Relaxed structures: Pnma LaInO3(001) on P6322 CaTa4O11(10-12)

2 cells of LaInO3(001) on 1 of CaTa4O11(10-12), with [100] along [1-210]; the film is strained by +4.4% and −0.9% in the plane and −1.8% along its normal. The learned potential PET-MAD placed the film on the substrate, for up to three pairs of terminations. DFT then relaxed up to 6 Å on each side of the interface, with the rest of the substrate held and the rest of the film rigid, and the same atoms of each slab alone.

The interface (10 Ca, 28 In, 28 La, 194 O and 40 Ta atoms), relaxed in r2SCAN+rVV10:
300
Lattice="6.2024 0 0 0 16.3126 0 0 0 53.76" pbc="T T F"
O 3.516 1.743 7.316
O 0.604 1.576 7.539
O 2.388 9.675 7.467
O 5.702 9.677 7.451
O 0.894 11.97 7.462
O 1.583 6.738 7.741
O 2.381 3.977 7.801
O 1.928 14.846 7.868
Ta 5.046 0.982 7.996
Ta 4.06 9.016 7.974
O 4.284 7.166 8.137
O 4.721 15.504 8.278
Ta 2.886 5.687 8.398
Ca 6.179 13.731 8.429
Ta 0.974 10.565 8.534
Ta 2.033 2.237 8.669
O 4.725 4.848 9.1
O 3.994 13.25 9.365
Ta 2.896 14.903 9.368
O 2.449 0.59 9.611
O 5.035 1.662 9.64
Ca 0.071 6.828 9.587
O 4.057 9.754 9.592
O 6.005 11.686 9.836
O 0.775 3.159 9.878
O 2.207 11.355 9.921
O 2.138 5.796 10.099
O 0.515 9.088 10.245
O 1.393 14.003 10.219
O 3.098 3.086 10.305
Ta 5.05 3.528 10.432
Ta 4.119 11.598 10.459
O 0.016 4.862 11.32
O 3.631 15.093 11.432
Ta 1.983 4.362 11.504
Ta 1.06 12.549 11.481
O 3.882 4.76 11.902
O 5.597 7.312 11.857
O 4.656 10.334 11.863
O 3.064 12.353 11.917
O 5.41 12.976 11.875
O 5.121 2.338 12.021
Ta 0.02 9.185 12.143
Ca 3.156 0.916 12.217
O 1 10.888 12.444
O 1.594 2.924 12.665
O 1.565 5.7 12.927
Ta 5.332 5.7 12.927
O 1.536 13.857 12.927
Ta 3.971 13.857 12.927
O 1.594 8.476 13.189
O 1 0.513 13.41
Ta 0 2.212 13.601
Ca 3.101 10.368 13.601
O 3.869 6.576 13.928
O 5.434 14.733 13.928
O 5.609 4.066 13.969
O 5.202 9.153 13.963
O 3.101 15.358 13.993
O 4.609 1.19 14.183
Ta 1.986 6.973 14.381
O 3.694 12.607 14.409
Ta 1.115 15.129 14.381
O 0 6.558 14.556
O 3.101 8.381 15.34
O 0.593 2.331 15.487
Ta 5.087 7.965 15.515
Ta 4.217 16.122 15.515
O 1.508 13.749 15.713
O 2.101 5.785 15.934
O 2.508 10.873 15.928
O 0 15.893 15.904
O 2.333 0.206 15.968
O 0.768 8.362 15.968
Ca 0 4.57 16.296
Ta 3.101 12.726 16.296
O 4.102 14.425 16.487
O 4.695 6.462 16.707
Ta 0.87 1.081 16.969
O 4.637 1.081 16.969
Ta 2.231 9.238 16.969
O 4.667 9.238 16.969
O 4.695 12.014 17.232
O 4.102 4.05 17.452
Ta 3.101 5.749 17.643
Ca 0 13.906 17.643
O 2.333 1.957 17.97
O 0 2.583 18.035
O 2.508 7.603 18.011
O 0.768 10.114 17.97
O 2.101 12.691 18.005
O 1.508 4.727 18.225
Ta 4.217 2.354 18.423
Ta 5.087 10.51 18.423
O 0.593 16.145 18.452
O 3.101 10.095 18.598
O 0 11.918 19.382
O 3.694 5.868 19.529
Ta 1.115 3.347 19.557
Ta 1.986 11.503 19.557
O 4.609 0.973 19.756
O 3.101 3.118 19.946
O 5.434 3.743 20.011
O 5.202 9.322 19.976
O 3.869 11.899 20.011
O 5.609 14.41 19.97
Ca 3.101 8.107 20.338
Ta 0 16.264 20.338
O 1 1.65 20.529
O 1.594 9.999 20.749
O 1.536 4.619 21.011
Ta 3.971 4.619 21.011
O 1.565 12.775 21.011
Ta 5.332 12.775 21.011
O 1.594 15.551 21.274
O 1.027 7.575 21.416
Ca 3.105 1.274 21.719
Ta 0.043 9.244 21.693
O 5.454 5.508 21.993
O 5.614 11.158 22.02
O 5.149 16.243 22.035
O 3.116 6.135 22.105
O 3.844 13.619 22.071
O 4.618 8.29 22.252
Ta 1.122 5.897 22.436
Ta 1.959 14.068 22.433
O 3.708 3.419 22.511
O 6.191 13.679 22.649
O 0.654 9.401 23.507
O 2.997 15.398 23.483
Ta 4.276 6.93 23.602
Ta 5.051 15.104 23.584
O 1.573 4.552 23.779
O 0.096 6.751 23.921
O 2.534 1.694 24.065
O 2.503 7.514 24.095
O 1.957 12.752 24.078
O 0.63 15.578 24.146
Ca 6.088 11.557 24.243
Ta 3.126 3.558 24.547
O 4.162 5.238 24.582
O 4.78 13.619 24.894
O 4.425 0.035 24.995
Ta 2.176 0.127 25.145
O 4.834 8.158 25.108
Ta 1.013 8.234 25.17
O 4.76 2.805 25.422
O 4.054 11.167 25.426
Ta 3.124 12.938 25.538
Ca 0.09 4.773 25.557
O 0.661 1.121 25.962
O 0.181 10.01 25.952
O 2.392 14.682 26.058
O 2.218 3.662 26.197
O 0.939 6.792 26.347
O 2.537 8.958 26.298
Ta 4.421 9.517 26.42
Ta 5.002 1.155 26.462
O 2.997 0.8 26.872
O 2.515 12.42 27.241
O 5.494 8.471 27.742
O 5.575 15.959 27.662
O 6.175 4.514 27.866
O 5.952 12.427 27.984
La 1.375 2.365 28.135
O 4.827 2.136 28.169
O 3.779 10.264 28.199
La 1.21 10.422 28.171
La 1.07 14.209 28.451
La 1.29 6.263 28.641
In 4.388 4.185 28.848
In 4.07 12.331 28.89
In 3.981 16.285 28.991
In 3.998 8.251 29.13
O 3.683 6.183 29.223
O 3.439 14.314 29.376
O 2.36 3.781 29.645
O 2.117 0.713 29.74
O 1.943 8.571 29.681
O 2.093 11.785 29.914
O 4.996 0.383 30.761
O 5.108 3.838 30.764
O 4.968 12.008 30.779
O 0.509 14.373 30.79
O 0.548 6.188 30.898
O 4.986 8.575 30.872
In 0.827 0.098 31.495
La 3.573 2.136 31.536
In 0.787 12.315 31.529
In 0.864 4.148 31.56
In 0.821 8.266 31.572
La 3.49 10.376 31.597
La 4.372 6.175 31.789
La 4.327 14.343 31.764
O 1.169 2.134 32.193
O 1.121 10.271 32.249
O 2.712 4.62 32.663
O 2.68 7.726 32.687
O 2.679 12.787 32.71
O 2.676 15.92 32.668
O 5.853 4.634 33.356
O 5.851 7.767 33.354
O 5.853 12.791 33.356
O 5.851 15.923 33.354
O 4.253 2.124 33.776
O 4.253 10.28 33.776
La 1.242 6.202 34.319
La 1.242 14.359 34.319
In 3.953 0.086 34.421
In 3.954 4.162 34.422
In 3.953 8.242 34.421
In 3.954 12.318 34.422
La 0.462 2.124 34.524
La 0.462 10.281 34.524
O 3.652 6.202 35.066
O 3.652 14.358 35.066
O 2.053 0.556 35.486
O 2.055 3.689 35.489
O 2.053 8.712 35.486
O 2.055 11.846 35.489
O 5.154 0.557 36.167
O 5.157 3.688 36.166
O 5.154 8.713 36.167
O 5.157 11.844 36.166
O 0.551 6.202 36.589
O 0.551 14.358 36.589
La 3.563 2.123 37.13
La 3.563 10.279 37.13
In 0.851 0.086 37.233
In 0.853 4.162 37.233
In 0.851 8.242 37.233
In 0.853 12.319 37.233
La 4.343 6.202 37.336
La 4.343 14.358 37.336
O 1.151 2.123 37.878
O 1.151 10.28 37.878
O 2.75 4.634 38.3
O 2.752 7.771 38.298
O 2.75 12.791 38.3
O 2.752 15.927 38.298
O 5.853 4.634 38.979
O 5.851 7.767 38.976
O 5.853 12.791 38.979
O 5.851 15.923 38.976
O 4.253 2.124 39.399
O 4.253 10.28 39.399
La 1.242 6.202 39.942
La 1.242 14.359 39.942
In 3.953 0.086 40.043
In 3.954 4.162 40.044
In 3.953 8.242 40.043
In 3.954 12.318 40.044
La 0.462 2.124 40.147
La 0.462 10.281 40.147
O 3.652 6.202 40.689
O 3.652 14.358 40.689
O 2.053 0.556 41.109
O 2.055 3.689 41.111
O 2.053 8.712 41.109
O 2.055 11.846 41.111
O 5.184 0.597 41.774
O 5.187 3.65 41.774
O 5.184 8.754 41.774
O 5.187 11.806 41.774
O 0.538 6.201 42.233
O 0.538 14.357 42.233
La 3.548 2.125 42.716
La 3.548 10.281 42.716
In 0.834 0.081 42.867
In 0.837 4.167 42.866
In 0.834 8.237 42.867
In 0.837 12.323 42.866
La 4.362 6.2 43.012
La 4.362 14.357 43.012
O 1.183 2.122 43.51
O 1.183 10.278 43.51
O 2.804 4.521 43.738
O 2.801 7.873 43.738
O 2.804 12.677 43.738
O 2.801 16.029 43.738
O 5.814 7.792 44.645
O 5.814 15.948 44.645
O 5.819 4.603 44.65
O 5.819 12.759 44.65
O 4.39 2.123 45.317
O 4.39 10.28 45.317
In 3.836 0.095 45.583
In 3.837 4.154 45.586
In 3.836 8.252 45.583
In 3.837 12.31 45.586
La 1.281 6.205 45.678
La 1.281 14.362 45.678
La 0.71 2.133 45.762
La 0.71 10.289 45.762
O 3.695 6.201 45.966
O 3.695 14.357 45.966
O 1.915 0.291 46.452
O 1.916 3.962 46.457
O 1.915 8.447 46.452
O 1.916 12.119 46.457

The strained slab of Pnma LaInO3(001) alone (28 In, 28 La and 84 O atoms), relaxed in r2SCAN+rVV10:
140
Lattice="6.2024 0 0 0 16.3126 0 0 0 32" pbc="T T F"
O 6.08 4.395 6.796
O 6.171 8.195 6.782
O 6.172 12.379 6.784
O 6.079 16.178 6.794
O 3.611 10.287 6.888
O 4.283 2.13 7.239
La 1.189 10.287 7.194
La 1.094 6.226 7.483
La 1.094 14.351 7.484
In 4.143 0.055 7.633
La 0.483 2.131 7.614
In 4.143 4.204 7.634
In 4.242 8.351 7.593
In 4.243 12.221 7.595
O 3.595 6.279 7.793
O 3.596 14.293 7.795
O 2.155 0.485 8.571
O 2.156 3.771 8.574
O 2.172 8.688 8.66
O 2.174 11.881 8.663
O 5.136 0.453 9.481
O 5.135 3.807 9.483
O 5.044 8.586 9.515
O 5.045 11.985 9.517
O 0.537 6.227 9.713
O 0.537 14.344 9.713
La 3.58 2.13 10.229
In 0.841 8.282 10.345
La 3.539 10.285 10.307
In 0.842 12.289 10.346
In 0.882 0.072 10.371
In 0.883 4.187 10.372
La 4.337 6.244 10.507
La 4.337 14.327 10.507
O 1.175 2.129 10.947
O 1.155 10.285 11.027
O 2.735 4.677 11.449
O 2.735 15.895 11.448
O 2.714 7.746 11.47
O 2.715 12.826 11.472
O 5.86 4.64 12.127
O 5.857 7.773 12.125
O 5.86 12.797 12.127
O 5.857 15.929 12.125
O 4.259 2.13 12.547
O 4.259 10.286 12.547
La 1.248 6.208 13.09
La 1.248 14.365 13.09
In 3.959 0.092 13.192
In 3.96 4.168 13.193
In 3.959 8.248 13.192
In 3.96 12.324 13.193
La 0.468 2.13 13.295
La 0.468 10.287 13.295
O 3.658 6.208 13.837
O 3.658 14.364 13.837
O 2.059 0.562 14.257
O 2.061 3.695 14.259
O 2.059 8.718 14.257
O 2.061 11.852 14.259
O 5.16 0.563 14.938
O 5.164 3.694 14.937
O 5.16 8.719 14.938
O 5.164 11.85 14.937
O 0.558 6.207 15.36
O 0.558 14.364 15.36
La 3.569 2.129 15.901
La 3.569 10.285 15.901
In 0.857 0.091 16.004
In 0.859 4.168 16.004
In 0.857 8.248 16.004
In 0.859 12.325 16.004
La 4.349 6.208 16.106
La 4.349 14.364 16.106
O 1.158 2.129 16.649
O 1.158 10.285 16.649
O 2.756 4.64 17.071
O 2.759 7.777 17.069
O 2.756 12.796 17.071
O 2.759 15.933 17.069
O 5.857 7.773 17.747
O 5.857 15.929 17.747
O 5.86 4.64 17.75
O 5.86 12.797 17.75
O 4.259 2.13 18.17
O 4.259 10.286 18.17
La 1.248 6.208 18.713
La 1.248 14.365 18.713
In 3.959 0.092 18.814
In 3.96 4.168 18.815
In 3.959 8.248 18.814
In 3.96 12.324 18.815
La 0.468 2.13 18.918
La 0.468 10.287 18.918
O 3.658 6.208 19.46
O 3.658 14.364 19.46
O 2.059 0.562 19.88
O 2.061 3.695 19.882
O 2.059 8.718 19.88
O 2.061 11.852 19.882
O 5.191 0.603 20.545
O 5.193 3.656 20.545
O 5.191 8.759 20.545
O 5.193 11.812 20.545
O 0.545 6.207 21.004
O 0.545 14.363 21.004
La 3.555 2.131 21.487
La 3.555 10.287 21.487
In 0.841 0.086 21.638
In 0.843 4.173 21.637
In 0.841 8.243 21.638
In 0.843 12.329 21.637
La 4.368 6.206 21.782
La 4.368 14.362 21.782
O 1.189 2.128 22.28
O 1.189 10.284 22.28
O 2.811 4.527 22.509
O 2.808 7.879 22.509
O 2.811 12.683 22.509
O 2.808 16.035 22.509
O 5.826 4.609 23.421
O 5.82 7.798 23.416
O 5.826 12.765 23.421
O 5.82 15.954 23.416
O 4.397 2.129 24.087
O 4.397 10.286 24.087
In 3.843 0.101 24.354
In 3.843 4.16 24.357
La 1.287 6.211 24.449
In 3.843 8.258 24.354
In 3.843 12.316 24.357
La 1.287 14.368 24.449
La 0.717 2.139 24.533
La 0.717 10.295 24.533
O 3.701 6.207 24.737
O 3.701 14.363 24.737
O 1.921 0.297 25.223
O 1.922 3.968 25.228
O 1.921 8.453 25.223
O 1.922 12.125 25.228
